Relaxed structures from a DFT study of the Σ11 (441)/(-2-25)[1-10] asymmetric tilt grain boundary in CsCl-type RuAl

They can include metastable forms and reference structures, such as a clean host or a free molecule. Learned potentials proposed many of the starting structures, and made any amorphous part.

One form of the boundary (48 Al and 48 Ru atoms), relaxed in r2SCAN:
96
Lattice="4.2186 0 0 2.1093 12.1171 -0.0016 0 1.3871 25.4498" pbc="T T T"
Ru 0 0 0
Al 4.219 10.636 0.266
Ru 2.109 9.195 0.592
Al 4.219 7.715 0.76
Ru 2.109 6.259 1.097
Al 4.219 4.782 1.193
Ru 2.109 3.308 1.549
Al 4.219 1.791 1.79
Ru 2.109 0.354 2.062
Al 2.109 11.001 2.404
Ru 4.219 9.555 2.646
Al 2.109 8.116 2.982
Ru 4.219 6.62 3.086
Al 2.109 5.167 3.423
Ru 4.219 3.685 3.474
Al 2.109 2.184 3.831
Ru 4.219 0.666 4.216
Al 4.219 11.407 4.313
Al 4.219 8.374 4.79
Al 4.219 5.409 5.182
Ru 2.109 9.917 5.178
Al 4.219 2.602 5.58
Ru 2.109 7.001 5.686
Ru 2.109 4.154 5.838
Ru 2.109 1.548 6.409
Al 4.219 11.233 6.862
Ru 4.219 8.83 7.091
Al 4.219 6.37 7.436
Ru 4.219 3.712 7.621
Al 4.219 0.974 7.805
Ru 2.109 10.495 8.02
Al 2.109 7.976 8.281
Ru 2.109 5.392 8.403
Al 2.109 2.825 8.788
Ru 4.219 12.408 9.084
Al 4.219 9.88 9.423
Ru 4.219 7.327 9.657
Al 4.219 4.772 9.905
Ru 4.219 2.164 10.097
Al 2.109 11.69 10.386
Ru 2.109 9.12 10.66
Al 2.109 6.538 10.878
Ru 2.109 3.99 11.121
Al 2.109 1.424 11.412
Ru 4.219 10.987 11.719
Al 4.219 8.431 11.993
Ru 4.219 5.849 12.214
Al 4.219 3.268 12.447
Ru 2.109 12.809 12.723
Al 2.109 10.232 13.003
Ru 2.109 7.652 13.236
Al 2.109 5.07 13.457
Ru 2.109 2.514 13.731
Al 4.219 12.077 14.038
Ru 4.219 9.51 14.329
Al 4.219 6.963 14.572
Ru 4.219 4.381 14.79
Al 4.219 1.811 15.064
Ru 2.109 11.337 15.353
Al 2.109 8.729 15.545
Ru 2.109 6.174 15.793
Al 2.109 3.621 16.027
Ru 2.109 1.093 16.366
Al 4.219 10.676 16.662
Ru 4.219 8.109 17.047
Al 4.219 5.525 17.169
Ru 4.219 3.006 17.43
Al 2.109 12.527 17.645
Ru 2.109 9.789 17.829
Al 2.109 7.131 18.014
Ru 2.109 4.671 18.36
Al 2.109 2.268 18.588
Ru 4.219 11.953 19.041
Ru 4.219 9.347 19.612
Ru 4.219 6.5 19.765
Al 2.109 10.899 19.87
Ru 4.219 3.584 20.272
Al 2.109 8.092 20.268
Al 2.109 5.127 20.66
Al 2.109 2.093 21.137
Ru 2.109 12.834 21.234
Al 4.219 11.316 21.619
Al 4.219 8.334 22.027
Ru 2.109 9.815 21.976
Ru 2.109 6.881 22.364
Al 4.219 5.385 22.468
Ru 2.109 3.946 22.804
Al 4.219 2.5 23.046
Ru 4.219 13.147 23.388
Al 2.109 11.71 23.66
Ru 4.219 10.193 23.901
Al 2.109 8.719 24.257
Ru 4.219 7.242 24.353
Al 2.109 5.785 24.69
Ru 4.219 4.306 24.858
Al 2.109 2.865 25.184

One form of the boundary (49 Al and 49 Ru atoms), relaxed in r2SCAN:
98
Lattice="4.2186 0 0 2.1093 12.1171 0.004 0 3.7553 26.004" pbc="T T T"
Al 0 0 0
Ru 4.219 10.594 0.351
Al 2.109 9.133 0.58
Ru 4.219 7.65 0.873
Al 2.109 6.237 1.05
Ru 4.219 4.796 1.319
Al 2.109 3.384 1.382
Ru 4.219 1.891 1.829
Al 2.109 0.433 1.852
Ru 2.109 11.015 2.447
Al 4.219 9.364 2.671
Ru 2.109 8.019 2.974
Al 4.219 6.567 3.288
Ru 2.109 5.081 3.398
Ru 2.109 2.198 3.653
Al 4.219 3.732 3.692
Ru 4.219 11.438 4.064
Al 4.219 0.847 4.254
Al 2.109 9.817 4.712
Al 2.109 6.833 5.143
Ru 4.219 8.389 5.344
Al 2.109 3.874 5.547
Ru 4.219 5.457 5.825
Ru 2.109 1.171 5.899
Al 4.219 10.717 6.322
Ru 4.219 2.855 6.65
Al 2.109 12.415 7.175
Ru 2.109 9.844 7.275
Al 2.109 7.415 7.643
Ru 2.109 4.885 7.715
Al 2.109 2.279 8.148
Ru 4.219 11.77 8.452
Al 4.219 9.178 8.64
Ru 4.219 6.588 8.677
Al 4.219 4.05 8.995
Ru 4.219 1.507 9.402
Al 2.109 11.026 9.683
Ru 2.109 8.47 9.914
Al 2.109 5.929 10.099
Ru 2.109 3.388 10.376
Al 4.219 12.909 10.714
Ru 4.219 10.3 10.976
Al 4.219 7.728 11.154
Ru 4.219 5.188 11.375
Al 4.219 2.624 11.702
Ru 2.109 12.156 11.993
Al 2.109 9.598 12.27
Ru 2.109 7.03 12.468
Al 2.109 4.463 12.71
Ru 2.109 1.882 13.001
Al 4.219 11.418 13.293
Ru 4.219 8.851 13.535
Al 4.219 6.283 13.732
Ru 4.219 3.725 14.01
Al 2.109 13.257 14.301
Ru 2.109 10.693 14.628
Al 2.109 8.153 14.849
Ru 2.109 5.581 15.027
Al 2.109 2.972 15.289
Ru 4.219 12.493 15.627
Al 4.219 9.952 15.904
Ru 4.219 7.411 16.089
Al 4.219 4.855 16.32
Ru 2.109 14.374 16.601
Al 2.109 11.831 17.008
Ru 2.109 9.293 17.326
Al 2.109 6.703 17.362
Ru 2.109 4.111 17.551
Al 4.219 13.602 17.854
Ru 4.219 10.996 18.287
Al 4.219 8.466 18.36
Ru 4.219 6.037 18.728
Al 4.219 3.466 18.827
Ru 2.109 13.026 19.353
Al 2.109 5.164 19.68
Ru 4.219 14.71 20.103
Ru 2.109 10.424 20.178
Al 4.219 12.007 20.456
Ru 2.109 7.492 20.659
Al 4.219 9.048 20.86
Al 4.219 6.064 21.291
Al 2.109 15.034 21.749
Ru 2.109 4.443 21.939
Al 2.109 12.149 22.311
Ru 4.219 13.683 22.349
Ru 4.219 10.8 22.605
Al 2.109 9.314 22.715
Ru 4.219 7.863 23.029
Al 2.109 6.517 23.332
Ru 4.219 4.866 23.556
Ru 2.109 13.99 24.174
Al 4.219 15.448 24.151
Al 4.219 12.497 24.62
Ru 2.109 11.086 24.684
Al 4.219 9.644 24.953
Ru 2.109 8.231 25.13
Al 4.219 6.748 25.423
Ru 2.109 5.287 25.652

One form of the boundary (48 Al and 48 Ru atoms), relaxed in r2SCAN:
96
Lattice="4.2186 0 0 2.1093 12.1171 0.0158 2.1093 2.7004 25.6018" pbc="T T T"
Ru 0 0 0
Al 4.219 10.683 0.272
Ru 2.109 9.202 0.454
Al 4.219 7.721 0.796
Ru 2.109 6.22 1.038
Al 4.219 4.78 1.324
Ru 2.109 3.255 1.558
Al 4.219 1.802 1.862
Ru 2.109 0.378 2.136
Al 2.109 11.052 2.263
Al 2.109 8.132 2.667
Ru 4.219 9.59 2.653
Ru 4.219 6.622 3.197
Al 2.109 4.988 3.35
Ru 4.219 3.62 3.663
Al 2.109 2.165 4.018
Ru 4.219 0.7 4.224
Al 4.219 11.442 4.541
Ru 2.109 9.91 4.551
Ru 2.109 6.995 4.872
Al 4.219 8.545 5.065
Al 4.219 5.418 5.442
Ru 2.109 4.009 5.843
Al 4.219 2.539 5.902
Al 6.328 11.603 6.377
Ru 2.109 1.057 6.688
Ru 2.109 8.67 6.75
Al 2.109 6.086 7.113
Ru 4.219 10.344 7.355
Ru 4.219 5.093 8.017
Al 4.219 7.737 7.971
Al 4.219 2.621 8.477
Ru 6.328 12.271 8.649
Al 6.328 9.713 8.999
Ru 2.109 7.078 9.255
Al 2.109 4.436 9.41
Ru 2.109 1.823 9.612
Al 4.219 11.416 9.853
Ru 4.219 8.893 10.227
Al 4.219 6.284 10.465
Ru 4.219 3.731 10.72
Al 4.219 1.199 11.009
Ru 6.328 10.771 11.251
Al 6.328 8.183 11.546
Ru 2.109 5.56 11.752
Al 2.109 2.989 11.989
Ru 4.219 12.557 12.255
Al 4.219 10.002 12.546
Ru 4.219 7.425 12.799
Al 4.219 4.849 13.052
Ru 4.219 2.294 13.344
Al 6.328 11.862 13.609
Ru 6.328 9.291 13.846
Al 2.109 6.667 14.052
Ru 2.109 4.08 14.347
Al 4.219 13.652 14.589
Ru 4.219 11.12 14.878
Al 4.219 8.567 15.133
Ru 4.219 5.958 15.371
Al 4.219 3.435 15.745
Ru 6.328 13.028 15.986
Al 6.328 10.415 16.188
Ru 6.328 7.773 16.343
Al 2.109 5.138 16.6
Ru 2.109 2.58 16.949
Al 4.219 12.23 17.122
Al 4.219 7.114 17.627
Ru 4.219 9.758 17.582
Ru 4.219 4.507 18.243
Al 6.328 8.765 18.485
Ru 6.328 6.18 18.848
Ru 6.328 13.794 18.91
Al 2.109 3.247 19.221
Al 4.219 12.312 19.696
Ru 6.328 10.841 19.755
Al 4.219 9.433 20.156
Al 4.219 6.306 20.533
Ru 6.328 7.855 20.726
Ru 6.328 4.941 21.047
Al 4.219 3.409 21.057
Ru 4.219 14.151 21.374
Al 6.328 12.686 21.58
Ru 4.219 11.231 21.935
Al 6.328 9.863 22.248
Ru 4.219 8.229 22.401
Ru 4.219 5.261 22.946
Al 6.328 6.719 22.931
Al 6.328 3.799 23.335
Ru 6.328 14.473 23.463
Al 4.219 13.049 23.736
Ru 6.328 11.596 24.04
Al 4.219 10.071 24.274
Ru 6.328 8.631 24.56
Al 4.219 7.13 24.802
Ru 6.328 5.649 25.144
Al 4.219 4.168 25.326

One form of the boundary (94 Al and 94 Ru atoms), relaxed in r2SCAN:
188
Lattice="8.4373 0 -0.0038 2.1093 12.1171 -0.0018 -2.1493 -1.0243 25.0228" pbc="T T T"
Ru 1.055 6.059 0
Ru 5.273 6.059 0
Al 3.161 4.565 0.239
Al 7.386 4.573 0.27
Ru 1.058 3.078 0.548
Ru 5.271 3.073 0.577
Al 3.163 1.62 0.769
Al 7.384 1.632 0.761
Ru 1.046 0.198 1.088
Ru 5.28 0.181 1.12
Al 5.258 10.901 1.182
Al 9.497 10.85 1.283
Ru 3.176 9.393 1.604
Ru 7.354 9.423 1.613
Al 5.274 7.916 1.652
Al 9.476 7.952 1.72
Ru 3.178 6.425 2.061
Ru 7.37 6.437 2.122
Al 1.051 4.875 2.329
Al 5.276 4.857 2.329
Ru 3.163 3.455 2.592
Ru 7.39 3.458 2.602
Al 1.068 1.989 2.96
Al 5.27 1.992 2.98
Ru 3.168 0.516 3.167
Ru 7.389 0.562 3.155
Ru 5.285 9.724 3.48
Al 3.153 11.247 3.49
Al 7.408 11.261 3.524
Ru 9.482 9.749 3.639
Ru 5.231 6.842 3.916
Al 7.423 8.297 3.927
Ru 1.099 6.804 3.966
Al 3.146 8.348 3.951
Al 3.165 5.274 4.375
Al 7.393 5.278 4.368
Al 3.18 2.389 4.831
Al 7.383 2.383 4.845
Ru 1.062 3.8 4.778
Ru 5.281 3.825 4.785
Al 5.26 11.419 5.31
Al 9.519 11.548 5.313
Ru 5.26 0.877 5.641
Ru 1.087 0.922 5.67
Al 1.099 8.526 5.73
Ru 5.372 8.624 5.692
Al 1.065 5.776 6.108
Al 5.28 5.846 6.08
Ru 3.195 7.349 6.341
Ru 7.498 10.075 6.263
Ru 3.102 10.171 6.269
Ru 7.373 4.865 6.947
Ru 3.178 4.782 6.993
Al 7.319 7.471 6.951
Al 3.097 2.305 7.393
Al 7.355 2.403 7.42
Ru 3.139 -0.132 7.601
Ru 7.357 -0.048 7.611
Al 5.247 9.471 7.959
Al 9.451 9.568 7.988
Ru 1.059 6.899 8.161
Ru 5.211 6.861 8.191
Al 1.031 4.202 8.369
Al 5.273 4.2 8.37
Ru 5.239 1.599 8.547
Ru 1.022 1.592 8.573
Al 3.134 11.17 8.8
Al 7.361 11.196 8.829
Ru 3.119 8.594 8.974
Ru 7.365 8.653 9.155
Al 3.138 6.038 9.396
Al 7.363 6.049 9.391
Ru 3.142 3.496 9.631
Ru 7.364 3.504 9.658
Al 3.142 0.952 9.935
Al 7.345 0.972 9.953
Ru 1.035 10.539 10.207
Ru 5.242 10.522 10.184
Al 1.043 7.962 10.473
Al 5.229 7.957 10.471
Ru 1.029 5.357 10.684
Ru 5.253 5.351 10.694
Al 1.036 2.778 10.945
Al 5.248 2.777 10.94
Ru 1.031 0.202 11.196
Ru 5.245 0.211 11.216
Al 3.141 9.747 11.445
Al 7.353 9.772 11.491
Ru 3.138 7.196 11.721
Ru 7.356 7.2 11.731
Al 3.139 4.623 11.99
Al 7.361 4.63 11.998
Ru 3.145 2.053 12.249
Ru 7.354 2.057 12.257
Al 3.138 -0.513 12.511
Al 7.357 -0.513 12.507
Ru 1.032 9.035 12.765
Ru 5.241 9.038 12.773
Al 1.025 6.461 13.024
Al 5.247 6.469 13.032
Ru 1.03 3.892 13.291
Ru 5.248 3.895 13.301
Al 1.033 1.319 13.531
Al 5.245 1.345 13.576
Ru 3.141 10.88 13.806
Ru 7.355 10.89 13.826
Al 3.138 8.314 14.081
Al 7.35 8.313 14.077
Ru 3.133 5.74 14.328
Ru 7.357 5.734 14.338
Al 7.343 3.129 14.549
Al 3.157 3.134 14.551
Ru 3.144 0.569 14.838
Ru 7.351 0.552 14.815
Al 1.041 10.119 15.068
Al 5.244 10.139 15.087
Ru 1.022 7.587 15.364
Ru 5.244 7.595 15.391
Al 1.023 5.042 15.631
Al 5.248 5.053 15.626
Ru 1.021 2.438 15.867
Ru 5.267 2.497 16.048
Al 1.025 -0.105 16.193
Al 5.252 -0.079 16.221
Ru 7.364 9.499 16.449
Ru 3.147 9.492 16.475
Al 3.113 6.892 16.652
Al 7.355 6.889 16.653
Ru 3.175 4.23 16.831
Ru 7.327 4.192 16.861
Al -1.065 1.523 17.033
Al 3.139 1.62 17.063
Ru 1.029 11.139 17.411
Ru 5.247 11.223 17.421
Al 1.031 8.689 17.602
Al 5.289 8.786 17.629
Ru 5.208 6.309 18.029
Al 1.067 3.62 18.071
Ru 1.013 6.226 18.075
Ru 5.191 3.742 18.681
Ru 5.284 0.92 18.753
Ru 0.888 1.016 18.759
Al 3.106 5.245 18.941
Al 7.321 5.315 18.914
Ru 3.014 2.467 19.33
Al 7.287 2.565 19.292
Ru 3.127 10.214 19.381
Ru 7.299 10.17 19.352
Al -1.133 -0.457 19.708
Al 3.126 -0.328 19.712
Ru 3.105 7.266 20.236
Ru 7.325 7.291 20.244
Al 1.003 8.708 20.176
Al 5.206 8.702 20.19
Al 5.221 5.817 20.647
Al 0.993 5.813 20.654
Al 5.24 2.743 21.071
Al 0.963 2.794 21.095
Ru 3.155 4.25 21.106
Ru 7.288 4.287 21.056
Ru -1.096 1.342 21.383
Al 0.978 -0.17 21.498
Al 5.233 -0.156 21.532
Ru 3.101 1.367 21.542
Ru 0.997 10.53 21.867
Ru 5.218 10.575 21.854
Al 3.116 9.099 22.042
Al 7.318 9.102 22.062
Ru 0.997 7.633 22.42
Ru 5.223 7.636 22.429
Al 3.11 6.234 22.693
Al 7.335 6.216 22.693
Ru 1.016 4.655 22.899
Ru 5.208 4.667 22.96
Al -1.089 3.14 23.302
Ru 1.032 1.668 23.409
Ru 5.21 1.698 23.418
Al 3.112 3.175 23.37
Al -1.111 0.242 23.739
Al 3.128 0.191 23.84
Ru 3.106 10.91 23.901
Ru 7.34 10.893 23.934
Al 1.002 9.459 24.26
Al 5.223 9.471 24.253
Ru 3.115 8.018 24.445
Ru 7.328 8.013 24.474
Al 1 6.518 24.752
Al 5.225 6.526 24.783

One form of the boundary (49 Al and 49 Ru atoms), relaxed in r2SCAN:
98
Lattice="4.2186 0 0 2.1093 12.1171 0.0055 0 -2.1067 26.1119" pbc="T T T"
Al 1.055 4.596 0.227
Ru 3.164 3.122 0.5
Al 1.055 1.648 0.731
Ru 3.164 0.174 1.074
Al 3.164 10.85 1.272
Ru 5.273 9.374 1.628
Al 3.164 7.892 1.799
Ru 5.273 6.433 2.106
Al 3.164 4.941 2.321
Ru 1.055 3.49 2.545
Al 3.164 1.997 2.81
Ru 1.055 0.576 3.114
Al 5.273 11.24 3.491
Ru 3.164 9.749 3.613
Al 5.273 8.27 4.024
Ru 3.164 6.79 4.113
Al 1.055 5.266 4.423
Ru 3.164 3.72 4.616
Al 1.055 2.395 4.826
Al 3.164 11.589 5.293
Ru 3.164 1.079 5.576
Al 3.164 8.636 5.759
Ru 5.273 10.244 6.025
Al 3.164 5.522 6.135
Ru 5.273 6.984 6.522
Ru 1.055 3.859 6.917
Al 1.055 1.134 7.3
Ru 3.164 10.421 7.606
Al 3.164 7.876 8.139
Al 3.164 2.819 8.158
Ru 3.164 0.107 8.332
Ru 3.164 5.439 8.406
Al 5.273 9.682 8.883
Ru 5.273 7.154 9.313
Ru 1.055 2.088 9.539
Al 1.055 4.606 9.464
Al 1.055 -0.457 9.858
Ru 3.164 9.1 10.255
Ru 3.164 3.872 10.688
Al 3.164 6.534 10.661
Al 3.164 1.288 10.796
Ru 5.273 10.872 11.193
Al 5.273 8.336 11.6
Ru 5.273 5.741 11.817
Al 1.055 3.152 11.957
Ru 1.055 0.597 12.185
Al 3.164 10.178 12.59
Ru 3.164 7.625 12.913
Al 3.164 5.011 13.056
Ru 3.164 2.397 13.199
Al 3.164 -0.155 13.522
Ru 5.273 9.426 13.928
Al 5.273 6.87 14.155
Ru 1.055 4.282 14.296
Al 1.055 1.686 14.513
Ru 1.055 -0.849 14.92
Al 3.164 8.735 15.316
Ru 3.164 6.15 15.424
Al 3.164 3.489 15.452
Ru 3.164 0.922 15.858
Al 5.273 10.48 16.255
Al 5.273 5.417 16.649
Ru 5.273 7.934 16.574
Ru 1.055 2.868 16.8
Al 1.055 0.34 17.23
Ru 3.164 4.583 17.707
Ru 3.164 9.916 17.78
Al 3.164 2.146 17.974
Al 3.164 7.204 17.955
Ru 3.164 -0.398 18.507
Al 5.273 8.888 18.813
Ru 5.273 6.164 19.196
Ru 1.055 3.038 19.591
Al 3.164 4.5 19.977
Ru 1.055 -0.221 20.087
Al 3.164 1.387 20.354
Ru 3.164 8.944 20.536
Al 3.164 -1.566 20.82
Al 5.273 7.627 21.287
Ru 3.164 6.302 21.497
Al 5.273 4.756 21.69
Ru 3.164 3.232 22
Al 1.055 1.752 22.088
Ru 3.164 0.273 22.5
Al 1.055 -1.218 22.621
Ru 5.273 9.446 22.999
Al 3.164 8.025 23.303
Ru 5.273 6.532 23.568
Al 3.164 5.081 23.792
Ru 1.055 3.589 24.006
Al 3.164 2.13 24.314
Ru 1.055 0.648 24.485
Al 3.164 -0.827 24.841
Ru 3.164 9.849 25.038
Al 5.273 8.374 25.382
Ru 3.164 6.9 25.613
Al 5.273 5.426 25.886
Ru 3.164 3.952 26.112
